Relaxed structures from a DFT study of an O vacancy near the interface of amorphous Al2O3 on amorphous InGa3Zn2O8

They can include metastable forms and reference structures, such as a clean host or a free molecule. Learned potentials proposed many of the starting structures, and made any amorphous part.

A periodic cell (Al52Ga30In10O157Zn20), relaxed in r2SCAN:
269
Lattice="11 0 0 0 11 0 0 0 25.3497" pbc="T T T"
Ga 8.345 4.076 0.21
O 7.877 9.37 0.265
O 0.291 9.925 0.284
In 2.5 3.914 0.449
Zn 7.57 0.331 0.734
Zn 3.589 0.727 0.699
O 5.541 7.189 0.658
Ga 5.537 5.207 0.923
Ga 9.602 9.11 0.95
Ga 3.467 7.336 1.01
O 8.973 5.585 1.145
O 3.675 5.463 1.201
O 1.549 7.762 1.202
O 5.639 3.121 1.271
In 0.019 6.221 1.285
O 8.923 2.93 1.574
O 0.314 1.02 1.746
O 2.898 2.293 1.699
Zn 10.863 2.9 1.665
O 3.303 10.129 1.73
Zn 1.455 9.729 1.902
O 6.255 0.297 2.19
O 8.98 10.567 2.162
O 0.765 4.464 2.337
O 9.884 7.835 2.353
Ga 6.003 2.036 2.635
O 6.004 5.507 2.773
Zn 8.324 6.437 2.78
O 3.948 7.837 2.788
O 7.237 7.999 3.084
Ga 10.294 0.394 3.162
Zn 8.605 3.704 3.261
Ga 5.62 7.26 3.353
Ga 3.865 9.862 3.449
Ga 2.794 2.005 3.477
In 7.287 10.002 3.49
O 0.391 9.856 3.606
Zn 4.757 4.543 3.84
O 7.261 2.419 3.939
O 4.619 2.515 3.89
O 0.951 6.723 3.857
Ga 10.732 8.097 3.978
O 2.865 0.335 4.142
Ga 1.259 4.811 4.081
O 9.999 1.856 4.287
O 8.696 5.251 4.313
Zn 2.8 7.13 4.309
O 5.416 9.776 4.431
O 1.732 2.939 4.608
O 3.108 5.2 4.66
O 2.943 8.9 5.045
O 8.642 10.677 4.958
Zn 1.61 10.344 5.143
Ga 8.308 1.525 5.215
O 5.159 7.218 5.174
Ga 5.475 2.452 5.572
O 5.897 4.259 5.597
O 10.052 8.01 5.651
Zn 10.707 2.909 5.847
O 0.517 4.71 5.829
Ga 4.605 8.847 5.983
O 6.653 1.166 6.145
In 7.801 4.989 6.22
Zn 4.795 5.825 6.384
O 8.757 2.872 6.501
In 2.433 3.858 6.534
Zn 10.742 6.33 6.604
In 9.124 9.575 6.709
O 0.561 10.296 6.705
O 4.041 2.433 6.752
O 4.525 10.443 7.011
O 7.089 9.165 7.228
O 0.948 2.455 7.443
Ga 6.303 10.81 7.385
O 9.181 5.747 7.498
O 1.342 7.045 7.472
O 6.302 6.003 7.64
O 3.639 5.084 7.744
Zn 1.518 0.592 7.755
O 4.211 8.042 7.795
Ga 0.861 8.738 7.771
O 8.861 0.256 8.092
Ga 4.439 1.907 8.46
In 8.03 2.212 8.473
O 10.121 8.837 8.476
O 6.119 1.152 8.717
Zn 2.889 6.7 8.7
Ga 3.858 9.774 8.691
In 6.178 7.815 8.771
O 3.136 0.732 8.902
Ga 5.437 4.823 8.928
O 2.025 9.516 8.916
O 7.118 3.991 9.072
Ga 0.363 2.733 9.209
Zn 8.768 5.125 9.257
O 9.644 3.221 9.535
O 0.243 0.878 9.731
O 4.5 3.29 9.664
O 5.48 9.685 9.652
O 1.61 3.952 9.817
Ga 9.585 10.937 9.799
Ga 9.509 7.896 9.918
O 4.856 6.29 9.955
O 7.783 7.308 9.976
Zn 1.896 0.029 10.363
O 10.065 6.222 10.385
Zn 6.296 0.226 10.571
O 8.201 0.999 10.574
O 2.115 6.918 10.62
Ga 3.079 3.342 10.816
O 9.8 9.469 10.986
In 0.753 5.391 11.185
O 2.998 9.804 11.32
O 2.452 1.747 11.508
In 9.15 2.594 11.661
Zn 7.847 6.303 11.727
Ga 4.432 6.358 11.75
Ga 2.197 8.29 11.882
O 0.005 3.521 12.047
O 3.525 4.669 12.038
O 5.308 1.029 12.05
O 8.203 4.453 12.129
O 6.079 6.893 12.402
Zn 3.661 0.181 12.512
O 10.281 1.059 12.803
Ga 1.055 1.557 12.761
Ga 9.857 9.105 12.835
O 3.495 7.466 12.963
O 8.508 7.832 12.959
O 0.638 8.331 12.99
O 0.665 5.642 13.295
Ga 6.181 1.871 13.389
O 1.948 0.061 13.481
Ga 6.744 8.24 13.514
O 8.025 2.111 13.614
O 5.985 3.682 13.666
Al 0.143 4.055 13.809
Zn 4.099 4.124 13.761
Al 7.833 4.087 13.818
O 6.58 10.035 13.761
O 1.362 2.789 14.044
Al 0.72 7.065 14.271
O 9.726 10.025 14.422
Ga 9.454 0.945 14.564
O 9.544 4.014 14.579
O 7.511 5.607 14.772
Al 3.753 7.496 14.787
O 4.211 5.702 15.007
O 5.53 1.366 15.106
O 5.769 7.618 15.07
O 3.37 9.297 15.072
Al 2.008 10.475 15.112
O 2.109 6.813 15.274
O 10.352 7.29 15.325
Al 6.496 10.851 15.293
O 3.315 3.429 15.51
Al 5.891 5.788 15.599
Al 8.787 6.502 15.713
Al 1.504 2.499 15.818
O 8.093 0.366 15.899
O 10.571 1.898 15.88
O 0.842 4.287 15.908
Al 2.548 5.13 15.855
Al 9.971 9.005 15.926
O 2.333 0.936 16.042
O 0.697 9.669 16.04
O 8.289 8.231 16.063
Al 4.828 2.702 16.155
Al 9.887 3.583 16.371
O 5.864 4.129 16.469
O 5.756 9.819 16.491
Al 6.611 8.227 16.698
Al 4.091 9.364 16.698
O 8.178 2.876 16.933
O 9.057 5.193 16.911
O 4.118 7.659 17.028
O 6.755 6.388 17.139
Al 7.397 4.423 17.333
Al 8.075 1.218 17.455
O 2.656 5.303 17.603
O 4.392 1.95 17.651
O 2.976 10.185 17.673
O 1.634 2.565 17.769
Al 1.2 9.631 17.771
Al 2.769 1.022 17.911
Al 2.923 6.98 18.127
O 10.268 9.13 18.129
O 10.408 3.475 18.205
O 1.466 7.958 18.207
O 6.635 0.637 18.301
Al 1.271 4.339 18.334
O 6.927 8.569 18.421
O 9.443 0.814 18.507
Al 0.014 1.81 18.549
O 0.998 0.223 18.584
O 0.204 5.735 18.609
Al 7.332 6.859 18.879
Al 9.548 5.061 18.982
Al 10.834 7.446 18.961
O 7.604 4.78 19.056
O 9.071 6.877 19.081
Al 5.221 1.579 19.2
Al 6.497 10.11 19.327
Al 9.533 10.24 19.374
O 3.504 0.933 19.663
O 3.483 6.832 19.78
O 4.926 9.352 19.803
O 5.965 6.422 19.942
O 6.012 2.949 20.112
O 1.97 4.25 20.064
O 0.575 1.909 20.256
O 8.023 10.002 20.255
Al 1.093 0.158 20.481
Al 6.224 4.715 20.458
O 5.836 0.504 20.6
Al 4.938 7.765 20.606
O 2.222 9.742 20.593
O 9.846 4.721 20.713
O 0.281 7.514 20.679
Al 3.887 10.498 20.706
Al 2.995 5.504 20.823
O 10.533 10.349 20.786
Al 1.396 3.046 21.264
O 4.449 4.68 21.426
Al 6.63 1.869 21.481
Al 0.128 5.839 21.554
Al 1.83 8.161 21.55
O 6.584 8.14 21.713
O 7.224 5.095 21.939
O 1.889 6.278 21.945
O 3.726 8.189 21.911
Al 7.722 9.491 21.932
O 8.277 2.403 22.003
O 2.794 2.47 22.25
Al 8.866 4.359 22.201
O 1.132 0.415 22.27
O 0.547 4.037 22.411
O 4.025 10.953 22.488
Al 10.738 10.203 22.609
Al 4.222 3.439 22.689
O 9.234 9.065 22.741
O 7.175 0.031 22.831
O 5.688 2.475 22.846
O 9.848 6.078 22.768
Al 6.527 6.557 22.799
O 0.938 8.853 23.048
Al 2.593 0.854 23.059
Al 8.504 1.349 23.454
Al 4.365 7.825 23.509
Al 9.356 7.499 23.605
Al 5.46 10.861 23.576
O 10.035 0.496 23.851
O 9.307 3.844 23.943
O 7.664 7.184 24.039
Al 0.077 4.003 24.075
O 5.482 9.178 24.136
O 4.085 3.575 24.432
O 2.989 7.944 24.618
O 2.151 0.584 24.706
Al 5.795 2.68 24.809
Al 1.166 8.401 24.791
O 5.127 0.939 24.907
O 7.57 1.843 24.861
O 6.644 4.484 24.912
O 0.959 5.193 25.02
O 10.385 7.724 25.017
O 0.535 2.622 25.075
Al 6.653 8.216 25.105
Al 0.439 0.783 25.233

A periodic cell (Al52Ga30In10O157Zn20), relaxed in r2SCAN:
269
Lattice="11 0 0 0 11 0 0 0 25.3497" pbc="T T T"
O 7.819 9.371 0.199
O 0.236 9.968 0.283
In 2.375 3.922 0.412
O 5.466 7.229 0.418
Ga 8.477 4.284 0.461
Zn 7.473 0.364 0.623
Zn 3.558 0.809 0.688
Ga 5.393 5.286 0.81
Ga 3.476 7.468 0.864
Ga 9.529 9.156 0.94
O 3.555 5.566 0.951
O 1.549 7.795 1.127
O 5.877 3.329 1.175
In 0.091 6.279 1.404
O 8.954 2.922 1.637
O 0.343 1.048 1.739
O 2.982 2.379 1.704
Zn 10.881 2.933 1.679
O 3.274 10.216 1.73
O 9.161 5.504 1.752
Zn 1.427 9.848 1.869
O 8.953 10.641 2.107
O 6.298 0.473 2.205
O 0.91 4.438 2.322
O 9.898 7.984 2.393
Ga 6.13 2.231 2.6
O 5.882 5.608 2.661
O 3.949 7.898 2.676
O 7.196 8.109 3.006
Ga 10.267 0.451 3.138
Zn 8.421 6.669 3.107
Zn 8.716 3.906 3.3
Ga 5.598 7.342 3.308
Ga 3.857 9.938 3.428
Ga 2.867 2.076 3.474
In 7.272 10.111 3.459
O 0.422 9.956 3.611
O 0.922 6.745 3.749
O 4.691 2.621 3.833
O 7.328 2.612 3.947
Zn 4.795 4.647 3.879
Ga 10.797 8.204 3.991
Ga 1.314 4.817 4.082
O 2.933 0.421 4.179
Zn 2.786 7.184 4.166
O 10.043 1.906 4.297
O 5.409 9.798 4.389
O 8.662 5.365 4.52
O 1.811 2.982 4.636
O 3.116 5.294 4.649
O 8.656 10.746 4.919
O 2.921 8.936 4.969
O 5.152 7.258 5.128
Zn 1.64 10.447 5.144
Ga 8.324 1.61 5.178
Ga 5.474 2.521 5.552
O 5.861 4.329 5.628
O 10.086 8.065 5.649
O 0.524 4.743 5.809
Zn 10.694 2.954 5.883
Ga 4.569 8.867 5.94
O 6.641 1.196 6.051
In 7.753 5.011 6.373
Zn 4.744 5.912 6.387
O 8.759 2.895 6.526
In 2.431 3.875 6.562
Zn 10.709 6.343 6.59
O 4.05 2.459 6.744
In 9.136 9.639 6.689
O 0.563 10.325 6.685
O 4.504 10.46 6.963
O 7.101 9.219 7.205
Ga 6.282 10.849 7.29
O 0.94 2.485 7.462
O 1.318 7.06 7.471
O 9.196 5.803 7.582
O 6.257 6.077 7.644
Ga 0.844 8.756 7.749
Zn 1.494 0.608 7.778
O 3.626 5.116 7.757
O 4.19 8.062 7.757
O 8.912 0.289 8.078
Ga 4.45 1.928 8.45
In 8.041 2.204 8.485
O 10.112 8.879 8.486
O 6.127 1.151 8.666
Zn 2.856 6.73 8.719
Ga 3.846 9.797 8.653
In 6.17 7.865 8.774
O 3.146 0.751 8.89
O 7.105 4.021 8.93
Ga 5.402 4.859 8.915
O 2.015 9.548 8.881
Ga 0.357 2.738 9.237
Zn 8.787 5.102 9.308
O 9.634 3.222 9.56
O 5.447 9.699 9.638
O 0.255 0.878 9.732
O 4.504 3.302 9.665
O 1.607 3.95 9.843
Ga 9.604 10.914 9.789
Ga 9.492 7.901 9.908
O 4.836 6.317 9.965
O 7.757 7.36 9.998
Zn 1.918 0.031 10.364
Zn 6.302 0.218 10.54
O 10.01 6.234 10.464
O 8.205 0.986 10.557
O 2.058 6.923 10.613
Ga 3.08 3.33 10.829
O 9.799 9.461 11
In 0.726 5.385 11.208
O 2.995 9.776 11.304
O 2.459 1.725 11.514
In 9.159 2.553 11.694
Zn 7.889 6.292 11.734
Ga 4.464 6.344 11.775
Ga 2.198 8.269 11.894
O 5.329 0.983 12.049
O 3.546 4.657 12.041
O 10.976 3.524 12.066
O 8.166 4.409 12.124
O 6.109 6.841 12.436
Zn 3.69 0.12 12.513
O 10.294 1.002 12.814
Ga 1.073 1.482 12.78
Ga 9.862 9.084 12.849
O 3.514 7.457 12.969
O 8.527 7.794 12.994
O 0.64 8.315 13.006
O 0.679 5.623 13.309
Ga 6.194 1.797 13.413
O 1.984 -0.001 13.489
O 8.038 2.058 13.631
Ga 6.763 8.184 13.561
O 5.987 3.607 13.693
Al 0.154 4.037 13.842
Zn 4.114 4.084 13.755
Al 7.814 4.054 13.823
O 6.574 9.979 13.79
O 1.364 2.748 14.019
Al 0.728 7.048 14.284
O 9.702 9.979 14.455
Ga 9.441 0.892 14.587
O 9.529 4.002 14.589
O 7.495 5.557 14.804
Al 3.777 7.479 14.813
O 4.217 5.667 14.996
O 5.52 1.294 15.118
O 5.792 7.562 15.117
O 3.43 9.276 15.104
Al 2.045 10.422 15.131
O 2.124 6.806 15.274
O 10.357 7.237 15.341
Al 6.487 10.777 15.329
O 3.317 3.389 15.493
Al 5.88 5.736 15.64
Al 8.801 6.434 15.714
Al 1.503 2.486 15.789
O 0.86 4.274 15.843
Al 2.56 5.11 15.825
O 8.069 0.324 15.933
O 10.558 1.877 15.865
O 2.304 0.919 16.019
Al 9.967 8.946 15.955
O 0.712 9.598 16.023
Al 4.817 2.648 16.146
O 8.29 8.145 16.113
Al 9.823 3.515 16.369
O 5.841 4.071 16.491
O 5.792 9.747 16.555
Al 6.624 8.143 16.775
Al 4.119 9.317 16.767
O 9.033 5.139 16.941
O 8.136 2.825 16.96
O 4.114 7.601 17.021
O 6.716 6.291 17.221
Al 7.355 4.373 17.39
Al 8.007 1.164 17.5
O 4.365 1.889 17.636
O 2.675 5.272 17.571
O 2.93 10.169 17.619
O 1.622 2.543 17.743
Al 1.192 9.583 17.755
Al 2.73 0.993 17.866
Al 2.947 6.932 18.148
O 10.267 9.078 18.095
O 10.405 3.445 18.173
Al 1.317 4.316 18.314
O 1.497 7.936 18.278
O 6.598 0.577 18.395
O 9.454 0.804 18.453
Al 0.007 1.784 18.511
O 6.928 8.44 18.507
O 0.965 0.18 18.569
O 0.238 5.707 18.554
Al 9.591 5.022 18.908
Al 7.337 6.744 18.979
Al 10.836 7.399 18.965
O 7.619 4.685 19.128
O 9.088 6.799 19.094
Al 5.169 1.501 19.184
Al 9.558 10.248 19.321
O 4.711 9.25 19.521
Al 6.432 9.909 19.473
O 3.387 0.903 19.629
O 3.587 6.722 19.766
O 2.072 4.215 20.014
O 0.553 1.901 20.233
O 5.955 2.819 20.187
O 6.069 6.344 20.172
O 8.064 10.141 20.192
Al 1.093 0.143 20.46
Al 3.857 10.427 20.55
O 5.594 0.323 20.607
Al 6.222 4.608 20.621
O 9.975 4.639 20.646
Al 4.976 7.767 20.579
O 2.198 9.696 20.622
O 0.223 7.451 20.695
O 10.548 10.302 20.748
Al 3.056 5.463 20.858
Al 1.468 3.018 21.186
O 6.356 8.677 21.331
Al 6.615 1.584 21.445
Al 1.763 8.105 21.52
O 4.478 4.619 21.563
Al 0.157 5.78 21.607
O 8.298 2.117 21.659
Al 8.931 3.799 21.766
O 1.915 6.29 21.9
O 3.741 8.104 21.905
Al 7.703 9.601 21.851
O 7.391 4.679 22.043
O 2.839 2.316 22.105
O 1.092 0.386 22.255
O 0.788 4.077 22.38
Al 10.683 10.199 22.575
O 7.167 0.124 22.683
Al 4.193 3.285 22.707
O 9.16 9.05 22.7
O 3.922 10.725 22.67
O 5.58 2.144 22.834
O 9.977 6.008 22.919
O 0.862 8.827 23.024
Al 2.522 0.84 23.068
Al 8.722 1.64 23.43
O 9.488 3.32 23.396
Al 3.995 8.968 23.366
Al 5.58 0.139 23.539
Al 9.358 7.492 23.561
Al 7.389 5.295 23.739
O 10.042 0.487 23.842
Al 0.025 4.03 23.952
O 7.623 7.061 23.95
O 5.578 9.349 24.015
O 3.865 3.195 24.427
O 5.93 4.621 24.415
O 2.936 8.41 24.619
O 2.109 0.594 24.715
O 7.539 1.889 24.73
Al 5.753 2.675 24.807
Al 1.058 8.491 24.802
Al 6.626 8.234 24.918
O 0.495 2.662 25.048
O 0.792 5.203 25.034
O 10.28 7.77 25.048
O 5.214 0.914 25.061
Al 0.394 0.818 25.215

A periodic cell (Al52Ga30In10O157Zn20, charge +2), relaxed in r2SCAN:
269
Lattice="11 0 0 0 11 0 0 0 25.3497" pbc="T T T"
O 7.894 9.374 0.151
O 0.272 9.91 0.348
Ga 8.249 3.746 0.445
O 5.489 7.241 0.375
In 2.52 4.006 0.483
Zn 3.545 0.75 0.701
Zn 7.593 0.304 0.758
Ga 5.571 5.384 0.854
Ga 3.459 7.462 0.906
O 1.539 7.538 1.025
Ga 9.56 9.059 0.982
O 3.717 5.56 1.06
O 6.002 3.265 1.24
O 8.919 5.372 1.194
In 10.967 6.145 1.22
O 2.967 2.369 1.669
O 3.265 10.145 1.695
O 8.911 2.702 1.799
Zn 10.882 2.826 1.819
O 0.346 0.934 1.881
Zn 1.401 10.133 1.991
O 8.968 10.535 2.14
O 6.287 0.368 2.193
O 0.817 4.438 2.29
O 9.86 7.745 2.326
Ga 6.086 2.107 2.642
O 6.001 5.622 2.699
O 3.969 7.879 2.702
Zn 8.268 6.39 2.783
O 7.237 8.039 2.99
Ga 10.183 0.356 3.301
Zn 8.708 3.659 3.431
Ga 5.619 7.357 3.379
Ga 3.841 9.864 3.417
Ga 2.842 2.048 3.467
In 7.27 10.026 3.501
O 0.334 9.829 3.647
O 4.658 2.566 3.824
Zn 4.821 4.616 3.841
O 0.952 6.712 3.812
O 7.233 2.462 4.042
Ga 10.71 8.053 3.958
O 2.811 0.344 4.059
Ga 1.294 4.823 4.063
Zn 2.793 7.157 4.225
O 9.986 1.927 4.337
O 8.685 5.279 4.347
O 5.403 9.757 4.376
O 1.772 2.976 4.579
O 3.138 5.248 4.591
O 8.725 10.718 4.878
O 2.95 8.917 4.99
Zn 1.606 10.345 5.149
O 5.165 7.244 5.171
Ga 8.304 1.538 5.294
Ga 5.536 2.479 5.533
O 5.895 4.31 5.569
O 10.009 7.993 5.625
O 0.535 4.729 5.808
Zn 10.666 2.975 5.939
Ga 4.591 8.866 5.982
O 6.646 1.119 6.126
In 7.78 5.043 6.265
Zn 4.766 5.851 6.382
O 8.726 2.909 6.544
In 2.441 3.852 6.53
Zn 10.747 6.34 6.601
O 4.08 2.459 6.701
In 9.133 9.579 6.691
O 0.535 10.3 6.69
O 4.522 10.464 6.981
O 7.094 9.169 7.172
O 0.948 2.475 7.446
Ga 6.301 10.804 7.43
O 9.199 5.765 7.516
O 1.33 7.075 7.468
O 6.285 6.024 7.629
O 3.616 5.105 7.726
Zn 1.475 0.591 7.785
O 4.201 8.066 7.783
Ga 0.846 8.757 7.79
O 8.848 0.27 8.054
Ga 4.442 1.941 8.422
In 8.028 2.23 8.514
O 10.107 8.891 8.501
O 6.122 1.195 8.706
Zn 2.883 6.717 8.692
Ga 3.848 9.81 8.668
In 6.182 7.833 8.758
O 3.144 0.769 8.884
Ga 5.447 4.847 8.94
O 2.014 9.578 8.892
O 7.129 4.03 9.081
Ga 0.373 2.756 9.227
Zn 8.791 5.133 9.274
O 9.65 3.234 9.534
O 4.502 3.317 9.637
O 5.516 9.743 9.564
O 0.256 0.885 9.7
O 1.628 3.982 9.8
Ga 9.607 10.916 9.754
O 4.855 6.321 9.947
Ga 9.494 7.922 9.939
O 7.769 7.34 9.985
Zn 1.926 0.079 10.376
O 10.047 6.246 10.408
O 8.225 0.995 10.545
Zn 6.311 0.252 10.559
O 2.098 6.966 10.587
Ga 3.092 3.367 10.804
O 9.805 9.486 11.003
In 0.769 5.433 11.153
O 3.031 9.818 11.291
O 2.463 1.78 11.517
In 9.153 2.572 11.659
Zn 7.883 6.296 11.73
Ga 4.472 6.363 11.753
Ga 2.216 8.313 11.87
O 5.342 1.034 12.046
O 0.01 3.531 11.969
O 3.544 4.687 12.03
O 8.233 4.442 12.148
O 6.113 6.87 12.42
Zn 3.705 0.178 12.498
O 10.315 1.091 12.839
Ga 1.095 1.575 12.798
Ga 9.877 9.106 12.849
O 3.516 7.476 12.943
O 8.541 7.816 12.979
O 0.668 8.349 12.998
O 0.651 5.656 13.278
Ga 6.198 1.862 13.405
O 2.002 0.08 13.473
Ga 6.776 8.222 13.531
O 8.044 2.109 13.632
O 5.994 3.671 13.676
Al 0.087 4.063 13.68
Zn 4.109 4.129 13.754
Al 7.838 4.074 13.83
O 6.584 10.015 13.765
O 1.313 2.859 14.067
Al 0.745 7.071 14.272
O 9.725 10.025 14.44
Ga 9.469 0.94 14.589
O 9.579 4.029 14.593
O 7.526 5.583 14.801
Al 3.776 7.49 14.762
O 4.23 5.698 15.007
O 5.534 1.343 15.111
O 5.788 7.6 15.085
O 3.414 9.285 15.081
Al 2.056 10.474 15.096
O 2.137 6.803 15.27
O 10.383 7.287 15.338
Al 6.506 10.826 15.296
O 3.325 3.426 15.503
Al 5.9 5.769 15.613
Al 8.822 6.489 15.694
Al 1.517 2.52 15.829
O 8.086 0.366 15.915
O 10.589 1.894 15.916
Al 2.595 5.139 15.894
Al 9.984 8.999 15.944
O 2.347 0.949 16.019
O 0.741 9.654 15.998
Al 4.834 2.689 16.146
O 0.906 4.287 16.121
O 8.294 8.195 16.07
Al 9.909 3.574 16.375
O 5.867 4.109 16.473
O 5.799 9.806 16.529
Al 6.618 8.184 16.717
Al 4.13 9.349 16.712
O 8.181 2.879 16.942
O 9.078 5.193 16.927
O 4.179 7.658 17.082
O 6.746 6.342 17.184
Al 7.392 4.424 17.338
Al 8.048 1.22 17.464
O 2.747 5.307 17.648
O 4.403 1.954 17.658
Al 1.258 9.631 17.709
O 3.014 10.212 17.654
O 1.651 2.523 17.79
Al 2.779 1.033 17.882
O 10.261 9.117 18.031
O 10.418 3.47 18.206
Al 1.285 4.335 18.236
Al 2.995 6.98 18.188
O 1.531 7.981 18.209
O 6.622 0.641 18.373
O 6.944 8.515 18.445
O 9.442 0.806 18.472
Al 0.021 1.784 18.488
O 0.998 0.177 18.56
O 0.257 5.769 18.557
Al 10.858 7.478 18.845
Al 9.599 5.08 18.862
Al 7.349 6.819 18.918
O 7.639 4.758 19.075
O 9.105 6.873 19.069
Al 5.21 1.584 19.207
Al 6.452 10.03 19.299
Al 9.527 10.228 19.309
O 3.464 0.965 19.671
O 4.836 9.29 19.702
O 3.52 6.789 19.862
O 1.942 4.183 20.088
O 6.092 6.415 20.133
O 0.524 1.851 20.218
O 6.061 2.897 20.186
O 8.006 10.068 20.202
Al 1.085 0.124 20.432
Al 6.366 4.688 20.544
O 9.985 4.749 20.6
O 0.252 7.657 20.583
O 2.256 9.732 20.637
Al 3.902 10.501 20.599
O 5.697 0.431 20.658
Al 4.993 7.767 20.714
O 10.53 10.308 20.723
Al 2.964 5.439 20.848
Al 1.26 3.012 21.247
Al 10.94 6.09 21.39
Al 6.675 1.743 21.463
O 4.451 4.667 21.536
Al 1.807 8.121 21.513
O 6.289 8.527 21.728
O 8.411 2.183 21.942
Al 9.21 3.826 21.905
O 1.7 6.178 21.871
Al 7.632 9.557 21.854
O 7.511 4.673 21.951
O 3.661 8.048 22.008
O 1.084 0.371 22.241
O 2.687 2.49 22.308
O 0.017 3.48 22.447
Al 10.705 10.17 22.533
Al 4.198 3.361 22.685
O 9.776 6.213 22.704
O 9.144 9.135 22.665
O 3.908 10.78 22.677
O 7.198 0.133 22.787
O 5.611 2.217 22.848
O 0.858 8.797 23.031
Al 2.461 0.875 23.089
Al 4.011 8.979 23.413
Al 8.536 1.214 23.459
Al 7.799 5.392 23.544
Al 5.531 0.179 23.558
Al 9.351 7.645 23.556
O 10.025 0.373 23.858
O 9.09 4.125 24.003
O 7.69 7.099 24.004
Al 10.879 3.877 24.14
O 5.539 9.451 24.141
O 4.145 3.563 24.435
O 2.039 0.739 24.748
O 2.953 8.492 24.685
O 7.645 1.909 24.845
Al 5.767 2.723 24.843
O 6.684 4.593 24.76
Al 1.098 8.459 24.838
O 0.927 5.023 24.917
Al 6.644 8.269 24.902
O 5.157 1.026 25.035
O 10.313 7.741 25.016
O 0.043 2.509 25.186
Al 0.305 0.742 25.276
